Relaxed surfaces of CaC2 (P-1)

Miller indices refer to the conventional cell with roughly a = 3.8 Å, b = 7.6 Å, c = 12.3 Å, alpha = 94.2°, beta = 94.2°, gamma = 90.7°. A slab's termination, or an adsorbate's site, needn't be the most stable one. Unless it was free, the lattice is the bulk crystal's, which may come from another functional.

A (12-1) slab (64 C and 32 Ca atoms), relaxed in r2SCAN:
96
Lattice="10.7404 0 0 -2.6712 12.3434 0 0 0 23.9428" pbc="T T F"
C -0.768 9.978 7.638
C 4.767 9.977 7.644
C -0.198 11.131 7.603
C 0.618 12.186 7.626
Ca 7.427 9.734 7.702
Ca 2.127 9.962 7.665
C 2.1 7.299 7.941
C 4.832 11.237 7.871
C 3.261 1.113 8.044
C 6.697 6.123 8.026
C 1.367 6.189 8.019
C 7.444 7.231 7.969
Ca -0.661 7.603 8.02
Ca 4.69 7.58 8.025
C 5.959 5.022 8.134
C 0.636 5.077 8.149
C 8.265 1.233 8.34
Ca 3.369 4.764 8.272
Ca 8.771 4.809 8.255
C 7.49 0.136 8.381
C 3.309 2.338 8.429
Ca 5.926 2.392 8.379
C 8.784 2.4 8.398
Ca 0.651 2.504 8.352
C 0.487 0.254 10.095
C 2.091 10.27 10.206
C 7.37 10.283 10.223
Ca -0.533 10.423 10.214
C 7.831 11.477 10.177
Ca 4.766 10.399 10.315
Ca 2.012 7.858 10.537
C 2.179 11.498 10.549
C -0.626 7.6 10.56
C 4.737 7.594 10.582
Ca 7.363 7.858 10.592
C 0.56 1.432 10.718
C -1.314 6.463 10.667
C 4.057 6.45 10.676
Ca 0.735 5.085 10.832
Ca 6.127 5.07 10.77
C 3.378 5.303 10.768
C 8.75 5.316 10.772
Ca 3.278 2.574 11.039
C 6.1 2.638 11.009
Ca 8.729 2.585 10.951
C 5.62 1.454 11.058
C 0.683 2.654 11.089
C 4.884 0.34 11.173
C 8.613 0.55 12.77
C -0.598 10.58 12.854
C 4.725 10.595 12.934
Ca 7.547 10.66 12.903
C 5.206 11.78 12.885
Ca 2.097 10.649 12.992
Ca -0.65 8.149 13.111
C 2.076 7.918 13.171
C 7.448 7.931 13.175
Ca 4.699 8.163 13.173
C -0.474 11.801 13.225
C 1.399 6.77 13.276
C 6.769 6.783 13.267
C 8.647 1.735 13.393
Ca 3.462 5.375 13.351
Ca 8.814 5.376 13.405
C 0.711 5.633 13.382
C 6.089 5.639 13.361
Ca 6.06 2.835 13.627
Ca 0.618 2.811 13.729
C 3.456 2.951 13.719
C 8.734 2.963 13.736
C 2.269 0.636 13.848
C 2.995 1.756 13.765
C 2.042 10.834 15.545
C 7.517 10.895 15.514
C 6.007 0.754 15.562
Ca -0.566 10.729 15.591
Ca 4.899 10.842 15.563
C 2.561 12 15.603
Ca 2.055 8.424 15.688
Ca 7.457 8.469 15.671
C -0.551 8.156 15.794
C 4.867 8.212 15.808
Ca 0.746 5.631 15.923
Ca 6.136 5.653 15.918
C -1.282 7.044 15.924
C 4.129 7.111 15.917
C 7.565 12.121 15.898
C 8.725 5.934 16.002
C 3.382 6.002 15.974
C 5.994 1.996 16.071
Ca 3.399 3.499 16.241
C 10.208 1.047 16.317
C 0.283 2.102 16.34
C 0.853 3.255 16.305
C 6.058 3.257 16.298
Ca 8.698 3.272 16.277

A (001) slab (16 C and 8 Ca atoms), relaxed in r2SCAN with the first 8 atoms held:
24
Lattice="3.7561 0 0 -0.098 7.5791 0 0 0 24.8414" pbc="T T F"
C 0.722 1.542 10.915
C 1.139 5.332 10.923
C 0.979 1.947 12.102
Ca 2.848 3.751 12.084
C 0.854 5.741 12.102
Ca 2.703 7.543 12.087
Ca 0.919 1.96 14.546
Ca 0.838 5.744 14.546
C 1.121 0.046 7.525
C 0.785 3.851 7.523
Ca 2.688 2.144 7.824
Ca 2.895 5.922 7.796
C 0.772 0.468 8.678
C 1.107 4.259 8.689
C 0.213 1.033 9.781
C 1.662 4.815 9.798
C 2.867 0.011 14.792
C 2.824 3.799 14.791
C 2.378 0.529 15.918
C 2.33 4.322 15.913
C 1.861 1.078 17.023
C 1.813 4.869 17.019
Ca 0.028 2.916 17.358
Ca -0.017 6.707 17.363

A (1-21) slab (64 C and 32 Ca atoms), relaxed in r2SCAN with the first 48 atoms held:
96
Lattice="10.6024 0 0 -3.8954 12.5566 0 0 0 23.904" pbc="T T F"
C 3.498 11.511 10.133
C 0.7 6.395 10.23
C 5.997 6.402 10.227
C 8.129 0.054 10.33
Ca -1.955 6.625 10.321
Ca 3.372 6.621 10.341
C 3.247 1.247 10.43
Ca 5.828 1.22 10.488
C 8.598 1.235 10.487
Ca 0.593 1.202 10.556
C 0.657 5.125 10.639
C 5.954 5.134 10.642
C 3.457 10.268 10.624
Ca 6.018 9.057 10.726
C -0.741 12.547 10.657
C -1.987 9.024 10.794
Ca 0.783 9.039 10.794
Ca 3.238 3.638 10.94
C 3.364 9.012 10.851
Ca 8.566 3.634 10.96
C -1.518 10.205 10.951
C 0.614 3.857 11.054
C 5.911 3.864 11.051
C -0.783 11.304 11.148
C 8.623 5.828 12.85
C 6.125 10.937 12.756
C 3.326 5.821 12.853
Ca 0.672 6.05 12.944
Ca 5.999 6.046 12.964
C 6.86 12.036 12.953
Ca 8.455 0.646 13.11
C 0.622 0.66 13.11
C 5.874 0.673 13.053
Ca 3.219 0.627 13.178
C 6.083 9.693 13.247
C 3.284 4.55 13.262
C 8.58 4.56 13.265
Ca -1.958 8.483 13.348
C 1.885 11.973 13.28
C 0.639 8.449 13.417
Ca 3.409 8.464 13.416
C 5.99 8.437 13.474
Ca 0.59 3.059 13.583
Ca 5.865 3.064 13.563
C 1.108 9.63 13.574
C 3.241 3.282 13.677
C 8.538 3.289 13.674
C 1.844 10.73 13.771
C 0.8 12.141 7.605
C 5.501 0.636 7.749
C 3.383 7.009 7.745
C -1.896 7.087 7.74
Ca 6.063 7.229 7.79
Ca 0.743 7.263 7.812
C 0.591 1.824 7.909
Ca 3.199 1.769 7.923
C 6.039 1.792 7.92
C 8.642 5.772 7.945
C 0.811 10.847 7.938
C 0.515 0.549 8.026
Ca 8.562 1.995 7.995
C 3.324 5.69 7.957
Ca 3.385 9.471 8.152
Ca -1.832 9.564 8.201
C 0.755 9.6 8.233
C 5.964 9.555 8.212
C 6.459 10.731 8.265
Ca 5.868 4.115 8.434
Ca 0.629 4.156 8.416
C 3.263 4.414 8.383
C 8.571 4.495 8.375
C -3.38 11.823 8.398
C 0.666 5.189 15.529
C 5.974 5.27 15.521
Ca 8.609 5.529 15.488
Ca 3.37 5.569 15.47
C -1.881 10.418 15.506
C -1.117 11.51 15.639
Ca 0.466 0.12 15.703
C 3.273 0.129 15.692
C 8.482 0.084 15.671
Ca 5.852 0.213 15.752
C 5.914 3.994 15.947
Ca 0.675 7.69 15.909
C -1.88 9.135 15.878
C 0.595 3.912 15.959
C -1.956 7.86 15.995
C 3.198 7.892 15.984
Ca 6.038 7.915 15.981
C 4.531 11.394 15.966
Ca 8.495 2.421 16.092
Ca 3.174 2.455 16.114
C 0.531 2.597 16.164
C 5.854 2.675 16.159
C 3.736 9.048 16.155
C 4.541 10.1 16.299
